Relaxed structures from a DFT study of an O vacancy in a stack of orthorhombic Hf0.5Zr0.5O2 between TiN(111) electrodes

They can include metastable forms and reference structures, such as a clean host or a free molecule. Learned potentials proposed many of the starting structures, and made any amorphous part.

A periodic cell (Hf36N60O143Ti80Zr36, net moment 1.2 μB), relaxed in HSE06:
355
Lattice="15.1531 0 0 0 10.5307 0 -2.4378 1.1262 24.9902" pbc="T T T"
Ti 5.69 0.149 0.036
Ti 11.759 0.108 0.001
Ti 8.791 0.198 0.037
Ti 1.109 2.783 0.017
Ti 4.129 2.841 0.027
Ti 10.168 2.765 0.04
Ti 2.651 5.413 0.043
Ti 5.688 5.451 0.023
Ti 1.122 8.057 0.019
Ti 4.147 8.117 0.023
Ti 10.268 8.084 0.026
Ti 2.665 0.167 0.059
N 10.243 6.305 1.047
N 1.123 1.012 1.141
N 10.284 1.037 1.124
N 4.194 1.07 1.131
N 7.19 1.096 1.068
N 13.264 1.051 1.103
N 5.653 3.719 1.093
N 8.715 3.706 1.085
N 11.737 3.668 1.094
N 14.773 3.653 1.117
N 1.124 6.282 1.137
N 4.177 6.34 1.127
N 13.244 6.299 1.09
N 7.192 6.356 1.081
N 11.774 8.92 1.108
N 14.785 8.918 1.143
N 5.668 8.971 1.114
N 8.71 8.951 1.086
N 2.621 3.671 1.161
N 2.632 8.937 1.161
Ti 7.185 4.542 2.23
Ti 13.28 4.544 2.244
Ti 8.732 7.172 2.243
Ti 2.645 1.906 2.317
Ti 8.727 1.914 2.264
Ti 11.718 1.943 2.287
Ti 14.768 1.931 2.308
Ti 5.684 2.016 2.289
Ti 4.185 4.584 2.313
Ti 10.255 4.61 2.259
Ti 2.644 7.16 2.314
Ti 11.722 7.203 2.296
Ti 14.755 7.18 2.307
Ti 5.705 7.282 2.283
Ti 4.194 9.838 2.304
Ti 7.166 9.82 2.259
Ti 13.289 9.808 2.261
Ti 10.236 9.865 2.313
Ti 1.138 4.534 2.376
Ti 1.107 9.783 2.354
N 5.679 0.2 3.515
N 8.724 0.192 3.508
N 11.752 0.174 3.538
N 7.201 2.819 3.503
N 10.233 2.807 3.522
N 13.256 2.802 3.536
N 11.749 5.432 3.518
N 5.677 5.46 3.509
N 8.726 5.453 3.487
N 4.163 8.07 3.55
N 7.212 8.078 3.514
N 10.24 8.062 3.511
N 13.258 8.062 3.546
N 2.642 0.173 3.551
N 14.775 0.176 3.562
N 1.132 2.799 3.567
N 4.159 2.817 3.554
N 2.644 5.441 3.56
N 14.771 5.427 3.553
N 1.133 8.065 3.567
Ti 7.225 1.02 4.695
Ti 8.704 3.713 4.695
Ti 7.194 6.28 4.706
Ti 8.711 8.948 4.702
Ti 4.144 1.032 4.79
Ti 13.204 0.999 4.792
Ti 1.14 1.081 4.823
Ti 10.228 1.089 4.804
Ti -0.392 3.682 4.791
Ti 2.663 3.723 4.764
Ti 5.677 3.675 4.792
Ti 11.743 3.662 4.776
Ti 4.123 6.295 4.79
Ti 13.209 6.265 4.78
Ti 1.155 6.353 4.825
Ti 10.24 6.367 4.776
Ti 11.749 8.925 4.784
Ti -0.397 8.951 4.799
Ti 2.683 8.998 4.778
Ti 5.698 8.955 4.792
N 7.213 4.571 5.841
N 5.729 1.938 5.926
N 8.703 1.946 5.913
N 10.228 4.54 5.93
N 5.688 7.195 5.925
N 8.705 7.176 5.925
N 4.178 9.814 5.939
N 10.222 9.797 5.935
N 7.201 9.887 5.89
N -0.409 1.931 5.981
N 2.67 1.894 5.993
N 11.765 1.946 5.954
N 4.184 4.55 5.984
N 1.139 4.573 5.969
N 13.215 4.585 5.984
N -0.414 7.191 5.967
N 2.662 7.165 5.985
N 11.758 7.209 5.951
N 1.126 9.834 5.966
N 13.207 9.853 5.986
Ti 7.259 2.902 7.002
Ti 5.784 5.422 6.98
Ti 8.669 5.369 7.029
Ti 7.244 8.137 6.978
Ti 5.648 10.744 6.991
Ti 8.684 10.696 7.03
Ti 10.254 2.741 7.095
Ti 1.15 2.831 7.141
Ti 4.217 2.795 7.133
Ti 13.287 2.864 7.077
Ti -0.411 5.433 7.09
Ti 11.679 5.496 7.077
Ti 10.257 8.005 7.105
Ti 1.12 8.09 7.124
Ti 4.208 8.107 7.085
Ti 13.278 8.13 7.067
Ti -0.435 10.7 7.097
Ti 11.671 10.77 7.093
Ti 2.676 5.312 7.195
Ti 2.699 10.562 7.183
O 7.196 6.352 8.15
O 5.836 9.018 8.113
O 5.859 3.691 8.177
O 1.259 1.113 8.32
O 1.197 6.406 8.341
O -0.499 3.56 8.374
O 8.743 3.622 8.413
O 9.976 6.26 8.421
O -0.52 8.827 8.363
O 4.237 0.927 8.454
O 9.869 1.021 8.472
O 8.76 8.804 8.469
Zr 2.676 2.295 9.53
Zr 10.49 4.489 9.524
Zr 10.502 9.774 9.526
Zr 0.738 4.745 9.559
Zr 2.603 7.581 9.551
Zr 0.71 10.016 9.552
Zr 8.078 1.851 9.745
Zr 4.811 9.661 9.741
Zr 13.066 1.677 9.816
Zr 4.918 4.429 9.816
Zr 13.04 6.97 9.827
Zr 8.08 7.126 9.788
O 6.67 0.621 10.628
O 6.626 3.189 10.717
O 11.697 3.167 10.697
O 6.652 5.866 10.703
O 11.665 8.431 10.701
O 6.604 8.459 10.696
O 11.683 0.537 10.844
O 11.675 5.801 10.835
O 1.749 0.744 10.993
O 1.372 3.298 10.957
O -0.848 5.54 11.005
O 9.155 5.758 11.029
O 1.734 6.01 11.029
O 1.296 8.579 11.001
O -0.844 10.792 11.042
O 9.163 11.018 11.05
O 4.008 2.927 11.132
O 9.159 3.093 11.129
O 3.943 8.165 11.197
O 9.124 8.337 11.223
O 14.018 2.783 11.39
O 13.971 8.031 11.418
O 4.367 10.707 11.541
O 4.393 5.445 11.638
Hf 7.733 9.745 11.947
Hf 5.513 1.798 12.001
Hf 12.889 4.381 12.027
Hf 7.735 4.475 11.964
Hf 5.493 7.102 12.011
Hf 12.877 9.653 12.046
Hf 10.544 1.828 12.062
Hf 10.546 7.084 12.085
Hf 2.699 9.704 12.13
Hf 0.461 1.804 12.19
Hf 2.703 4.472 12.155
Hf 0.442 7.081 12.212
O 6.851 0.647 13.254
O 11.523 3.227 13.293
O 6.468 3.272 13.261
O 11.859 5.846 13.327
O 6.819 5.919 13.274
O 11.513 8.493 13.303
O 6.463 8.56 13.257
O 11.859 11.114 13.331
O 1.44 3.157 13.454
O 1.751 5.792 13.503
O 1.447 8.406 13.485
O 1.746 11.043 13.48
O 8.849 3.98 13.741
O 9.483 1.344 13.789
O -1.246 3.939 13.836
O 9.468 6.595 13.793
O -1.247 9.203 13.845
O 8.833 9.254 13.77
O -0.639 1.26 13.891
O 4.48 1.376 13.879
O 3.778 3.961 13.908
O -0.649 6.519 13.903
O 3.821 9.132 13.879
Zr 7.814 2.24 14.575
Zr 12.883 2.19 14.63
Zr 10.483 4.828 14.612
Zr 5.432 4.866 14.56
Zr 7.791 7.504 14.573
Zr 12.878 7.462 14.637
Zr 5.43 10.124 14.562
Zr 10.469 10.1 14.611
Zr 2.818 2.171 14.721
Zr 2.842 7.399 14.719
Zr 0.383 10.056 14.743
Zr 0.368 4.796 14.754
O 6.466 8.76 15.847
O 6.834 0.851 15.859
O 11.851 0.856 15.905
O 6.473 3.492 15.858
O 11.514 3.482 15.877
O 6.86 6.098 15.877
O 11.851 6.12 15.897
O 11.505 8.751 15.879
O 1.742 0.868 15.997
O 1.415 3.486 16.018
O 1.729 6.131 16.011
O 1.398 8.765 16.041
O 8.868 2.825 16.33
O 4.385 5.449 16.311
O 8.852 8.084 16.338
O 4.407 10.7 16.334
O -1.241 2.81 16.39
O 3.814 2.817 16.429
O 9.483 5.427 16.38
O -1.253 8.07 16.4
O 3.802 8.079 16.416
O 9.467 10.706 16.377
O -0.654 5.443 16.467
O -0.655 10.711 16.459
Hf 5.478 1.89 17.116
Hf 7.813 4.517 17.144
Hf 5.471 7.15 17.08
Hf 10.489 7.165 17.142
Hf 7.803 9.788 17.142
Hf 10.49 1.896 17.153
Hf 2.779 4.542 17.219
Hf 12.841 4.518 17.178
Hf 2.779 9.803 17.219
Hf 12.839 9.787 17.178
Hf 0.396 1.891 17.257
Hf 0.396 7.165 17.267
O 6.494 3.217 18.419
O 11.501 3.254 18.446
O 6.785 5.861 18.444
O 6.479 8.485 18.418
O 11.499 8.514 18.443
O 1.704 5.806 18.523
O 11.821 5.886 18.455
O 1.705 11.075 18.512
O 6.781 11.127 18.456
O 11.815 11.147 18.465
O 1.432 3.18 18.584
O 1.438 8.444 18.593
O 4.389 1.33 18.786
O 4.384 6.592 18.754
O 9.432 1.374 18.887
O 3.824 3.95 18.909
O -1.266 3.97 18.909
O 8.83 3.985 18.932
O 9.433 6.623 18.872
O -1.265 9.236 18.907
O 3.822 9.218 18.916
O 8.825 9.256 18.896
O -0.663 1.338 18.99
O -0.662 6.606 19
Zr 12.851 2.246 19.734
Zr 5.424 4.868 19.683
Zr 10.454 4.895 19.714
Zr 7.812 7.48 19.713
Zr 12.846 7.517 19.733
Zr 5.407 10.146 19.703
Zr 10.44 10.153 19.726
Zr 2.854 2.172 19.782
Zr 7.815 2.23 19.763
Zr 0.354 4.818 19.798
Zr 2.873 7.425 19.777
Zr 0.355 10.084 19.79
O 1.666 0.96 21.035
O 6.422 3.561 21.005
O 11.402 3.559 21.061
O 4.178 5.784 21.12
O 1.677 6.226 21.05
O 6.743 6.158 21.103
O 11.854 6.19 21.068
O 6.414 8.799 21.058
O 11.422 8.831 21.059
O 4.162 11.043 21.148
O 6.714 11.437 21.117
O 11.873 11.46 21.083
O 1.395 3.599 21.229
O 1.379 8.862 21.231
O 8.899 8.204 21.34
O -1.279 2.977 21.411
O 3.857 3.094 21.411
O 9.388 5.625 21.394
O -1.278 8.241 21.413
O 3.85 8.345 21.416
O 9.401 10.91 21.382
O 8.835 2.931 21.476
O -0.739 5.526 21.476
O -0.733 10.791 21.473
Hf 7.877 9.806 22.141
Hf 0.25 1.933 22.197
Hf 5.308 2.006 22.248
Hf 7.865 4.621 22.183
Hf 2.82 4.737 22.233
Hf 0.245 7.194 22.202
Hf 5.324 7.235 22.234
Hf 2.794 9.966 22.218
Hf 10.485 2.027 22.294
Hf 12.771 4.652 22.293
Hf 10.461 7.278 22.293
Hf 12.783 9.909 22.285
O 12.172 3.046 23.62
O 4.622 5.698 23.63
O 11.094 5.677 23.609
O 12.176 8.309 23.62
O 11.041 10.95 23.622
O 6.373 3.054 23.673
O 1.659 5.77 23.673
O 1.661 11.045 23.663
O 4.77 11.074 23.674
O 7.772 10.992 23.798
O 0.259 3.073 23.866
O 0.264 8.335 23.873
Ti 10.776 3.908 24.943
Ti 4.735 4.037 24.931
Ti 9.317 6.512 24.948
Ti 6.244 6.608 24.926
Ti 4.711 9.305 24.949
Ti 12.372 1.254 24.976
Ti 12.384 6.526 24.974
Ti 10.872 9.177 24.984
